Relaxed surfaces of SrRuIn4 (Pmma)

Miller indices refer to the conventional cell with roughly a = 8.7 Å, b = 4.3 Å, c = 7.7 Å. A slab's termination, or an adsorbate's site, needn't be the most stable one. Unless it was free, the lattice is the bulk crystal's, which may come from another functional.

A (001) slab (16 In, 4 Ru and 4 Sr atoms), relaxed in r2SCAN:
24
Lattice="4.3712 0 0 0 8.6406 0 0 0 29.1699" pbc="T T F"
Sr 0 2.16 7.856
In 2.186 4.962 8.289
In 2.186 7.999 8.289
Ru 0 6.48 9.187
In 2.186 2.16 10.369
In 0 4.365 10.731
In 0 8.596 10.731
In 2.186 6.48 11.133
Ru 0 2.16 12.13
In 2.186 0.583 13.109
In 2.186 3.737 13.109
Sr 0 6.48 13.781
Sr 0 2.16 15.389
In 2.186 4.903 16.061
In 2.186 8.058 16.061
Ru 0 6.48 17.04
In 2.186 2.16 18.037
In 0 0.045 18.439
In 0 4.275 18.439
In 2.186 6.48 18.801
Ru 0 2.16 19.982
In 2.186 0.641 20.881
In 2.186 3.679 20.881
Sr 0 6.48 21.314

A (101) slab (32 In, 8 Ru and 8 Sr atoms), relaxed in r2SCAN:
48
Lattice="4.3712 0 0 0 23.199 0 0 0 26.9294" pbc="T T F"
In 0 20.392 7.635
Sr 0 0.379 8.528
In 2.186 7.089 8.744
In 2.186 18.014 8.929
Sr 0 11.993 8.96
In 2.186 3.032 9.109
In 2.186 14.664 9.447
In 2.186 21.108 9.835
In 0 5.321 10.133
In 2.186 9.678 10.15
Ru 0 19.253 10.068
Ru 0 7.961 10.151
In 0 16.651 10.539
Ru 0 2.74 10.669
In 2.186 0.752 11.232
Ru 0 14.113 11.214
In 2.186 12.381 11.644
In 2.186 7.205 11.928
In 2.186 18.745 11.96
In 2.186 3.981 12.057
In 2.186 15.461 12.481
Sr 0 21.446 12.591
Sr 0 9.873 12.855
In 0 1.985 13.177
In 0 13.504 13.753
Sr 0 5.616 14.075
Sr 0 17.242 14.338
In 2.186 0.028 14.448
In 2.186 11.507 14.872
In 2.186 8.284 15.002
In 2.186 19.943 14.97
In 2.186 3.108 15.285
Ru 0 1.376 15.715
In 2.186 14.737 15.698
Ru 0 12.749 16.26
In 0 22.037 16.391
In 2.186 5.811 16.78
Ru 0 7.528 16.779
In 0 10.168 16.797
Ru 0 19.435 16.861
In 2.186 17.58 17.095
In 2.186 0.825 17.483
In 2.186 12.457 17.82
Sr 0 3.496 17.97
In 2.186 20.673 18
In 2.186 8.4 18.185
Sr 0 15.11 18.402
In 0 18.296 19.295

A (102) slab (24 In, 6 Ru and 6 Sr atoms), relaxed in r2SCAN with the first 15 atoms held:
36
Lattice="4.3712 0 0 0 18.9349 0 0 0 26.3243" pbc="T T F"
In 2.186 12.682 11.231
In 0 18.155 11.396
In 2.186 4.692 11.561
In 2.186 16.013 11.9
In 2.186 9.847 12.501
Ru 0 11.64 12.706
Sr 0 7.065 13.058
In 0 14.212 13.162
Sr 0 2.424 13.266
Ru 0 16.783 13.618
In 2.186 18.577 13.823
In 2.186 12.41 14.424
In 2.186 4.796 14.763
In 0 10.269 14.928
In 2.186 15.741 15.093
In 2.186 1.393 7.8
In 2.186 5.347 8.449
In 2.186 17.64 9.06
Ru 0 0.675 9.201
In 0 3.292 9.419
Sr 0 14.929 9.602
Sr 0 10.229 9.911
Ru 0 5.859 10.028
In 2.186 7.576 10.387
In 2.186 1.439 10.917
In 2.186 8.123 15.415
In 2.186 1.9 15.988
Ru 0 3.764 16.384
Sr 0 18.019 16.485
Sr 0 13.465 16.724
In 0 6.355 16.855
Ru 0 8.955 17.179
In 2.186 10.755 17.36
In 2.186 4.478 17.854
In 0 1.844 18.256
In 2.186 7.983 18.526

A (012) slab (32 In, 8 Ru and 8 Sr atoms), relaxed in r2SCAN:
48
Lattice="8.6406 0 0 0 11.6755 0 0 0 26.3673" pbc="T T F"
In 2.16 1.537 7.589
Ru 2.16 4.195 7.996
Sr 2.16 9.703 8.271
In 4.523 3.248 8.567
In 8.438 3.248 8.567
In 0.556 6.336 8.615
In 3.764 6.336 8.615
In 4.954 0.171 9.172
In 8.007 0.171 9.172
Sr 6.48 8.556 9.471
In 6.48 5.187 9.918
Ru 6.48 2.306 10
In 2.16 4.548 10.638
Ru 2.16 7.534 10.601
Sr 2.16 1.27 11.084
In 0.559 9.744 11.377
In 3.761 9.744 11.377
In 4.328 6.533 11.755
In 8.633 6.533 11.755
In 4.933 3.352 12.059
In 8.028 3.352 12.059
Sr 6.48 0.14 12.387
Ru 6.48 5.587 12.924
In 6.48 8.459 12.892
Ru 2.16 10.778 13.443
In 2.16 7.907 13.475
Sr 2.16 4.55 13.98
In 0.613 1.337 14.308
In 3.707 1.337 14.308
In 0.008 9.832 14.613
In 4.313 9.832 14.613
In 4.879 6.621 14.99
In 8.082 6.621 14.99
Sr 6.48 3.42 15.283
In 6.48 0.142 15.729
Ru 6.48 8.832 15.766
Ru 2.16 2.384 16.367
In 2.16 11.178 16.449
Sr 2.16 7.81 16.896
In 0.634 4.519 17.195
In 3.686 4.519 17.195
In 0.203 1.442 17.8
In 4.117 1.442 17.8
In 4.877 10.029 17.752
In 8.084 10.029 17.752
Sr 6.48 6.663 18.096
Ru 6.48 0.495 18.371
In 6.48 3.153 18.778
